Relaxed structures from a DFT study of the reaction O-H* + O-MoCl4* → (O)2MoCl3* + HCl (later ligand exchange; following O-H* + MoCl5 → O-MoCl4* + HCl; the grafted Mo is bonded to one O of the surface) on hydroxylated α-Al2O3(0001), with 15.3 bridging OH per nm²

They can include metastable forms and reference structures, such as a clean host or a free molecule. Learned potentials proposed many of the starting structures, and made any amorphous part.

A slab (Al49Cl3H19MoO84, net moment 1 μB), relaxed in r2SCAN+rVV10 with the first 35 atoms held:
156
Lattice="12.5758 0 0 -6.2879 10.891 0 0 0 22.5" pbc="T T F"
Al 0.001 0 6
Al 8.085 1.556 6
Al 3.594 3.112 6
Al -0.897 4.668 6
Al 7.187 6.224 6
Al 2.696 7.78 6
Al -1.796 9.335 6
O 11.002 0.59 6.137
O 1.299 1.069 6.137
O 3.871 1.453 6.137
O 6.511 2.146 6.137
O 9.383 2.625 6.137
O -0.621 3.009 6.137
O 2.019 3.702 6.137
O 4.892 4.181 6.137
O 7.464 4.565 6.137
O -2.472 5.258 6.137
O 0.401 5.737 6.137
O 2.972 6.121 6.137
O 5.612 6.814 6.137
O -4.091 7.293 6.137
O -1.519 7.677 6.137
O 1.121 8.369 6.137
O 3.994 8.848 6.137
O 6.565 9.233 6.137
O -3.37 9.925 6.137
O -0.498 10.404 6.137
O 2.074 10.788 6.137
Al 5.39 1.038 7.002
Al 0.899 2.594 7.002
Al 8.984 4.149 7.002
Al 4.492 5.705 7.002
Al 0.001 7.261 7.002
Al -4.49 8.817 7.002
Al 3.594 10.373 7.002
Al 2.692 0.522 7.279
Al 10.781 2.073 7.282
Al 6.288 3.631 7.28
Al 1.799 5.187 7.281
Al -2.695 6.74 7.278
Al 5.389 8.299 7.283
Al 0.903 9.855 7.281
O 4.273 0.069 8.277
O 6.788 0.559 8.28
O 9.599 0.93 8.279
O -0.215 1.623 8.281
O 2.299 2.115 8.277
O 5.109 2.489 8.277
O 7.869 3.174 8.284
O 10.382 3.667 8.272
O 0.614 4.046 8.273
O 3.382 4.735 8.276
O 5.894 5.224 8.275
O 8.698 5.602 8.279
O -1.118 6.292 8.287
O 1.397 6.784 8.278
O 4.208 7.157 8.277
O 6.974 7.848 8.283
O -3.091 8.344 8.278
O -0.288 8.709 8.283
O 2.479 9.4 8.279
O 4.996 9.892 8.282
O -4.774 10.269 8.287
Al -0.894 4.657 9.149
Al 7.182 6.221 9.148
Al -1.797 9.346 9.12
Al 12.569 0.004 9.169
Al 8.091 1.548 9.162
Al 3.596 3.116 9.151
Al 2.698 7.78 9.155
Al 5.4 1.049 9.611
Al 0.899 2.603 9.614
Al 8.974 4.127 9.603
Al 4.489 5.704 9.614
Al 0.006 7.259 9.612
Al -4.497 8.83 9.611
Al 3.596 10.375 9.62
O 2.212 3.608 10.443
O -2.29 5.118 10.443
O 8.36 0.118 10.468
O 11.196 0.468 10.475
O 1.105 0.957 10.46
O 3.879 1.676 10.453
O 6.701 2.035 10.473
O 9.203 2.509 10.466
O -0.617 3.235 10.464
O 4.719 4.075 10.469
O 7.478 4.795 10.475
O 0.208 5.632 10.462
O 2.968 6.348 10.46
O 5.801 6.698 10.452
O 8.315 7.207 10.467
O -1.559 7.9 10.472
O 1.301 8.262 10.465
O 3.808 8.743 10.465
O 6.578 9.456 10.488
O -3.185 9.829 10.49
O -0.677 10.296 10.453
Al 2.674 0.571 11.35
Al -2.693 6.67 11.302
Al 10.795 2.067 11.397
Al 6.3 3.624 11.413
Al 1.799 5.19 11.397
Al 5.375 8.296 11.391
Al 0.922 9.854 11.42
Al 8.073 1.569 11.741
Al 3.584 3.151 11.725
Al -0.913 4.698 11.733
Al 7.161 6.238 11.721
Al 2.67 7.797 11.73
Al -1.754 9.351 11.651
Al 0.013 0.008 11.773
O 2.419 2.03 12.503
O -0.277 8.881 12.544
O 6.926 0.445 12.605
O 9.618 1.099 12.566
O -0.413 1.548 12.617
O 5.111 2.644 12.577
O 7.676 3.096 12.63
O -2.057 3.574 12.594
O 0.617 4.233 12.574
O 3.167 4.662 12.621
O 6.054 5.105 12.61
O 8.729 5.906 12.573
O -1.368 6.26 12.562
O 1.529 6.676 12.589
H -0.633 6.891 12.642
O 4.207 7.317 12.564
O 6.719 7.744 12.588
H 7.435 8.385 12.612
O 2.284 9.32 12.624
O 5.169 9.775 12.632
O -2.205 10.868 12.622
H 0.341 2.161 12.65
H 8.449 3.683 12.669
H 3.902 5.296 12.666
H 3.038 9.932 12.663
O -4.706 10.503 12.69
H 4.786 0.628 12.823
O -2.964 8.512 12.85
H 2.517 1.828 13.446
H 7.217 0.171 13.479
H 9.809 1.267 13.488
H 5.234 2.872 13.5
H -1.735 3.32 13.462
H 0.809 4.422 13.492
H 6.401 4.856 13.47
H 8.957 6.181 13.463
H 1.833 6.44 13.468
H 4.39 7.553 13.474
H -0.254 8.995 13.502
H 5.522 9.52 13.492
Mo -3.486 9.777 14.013
Cl 2.93 0.928 15.244
Cl -5.088 8.871 15.364
Cl -1.67 9.077 15.439
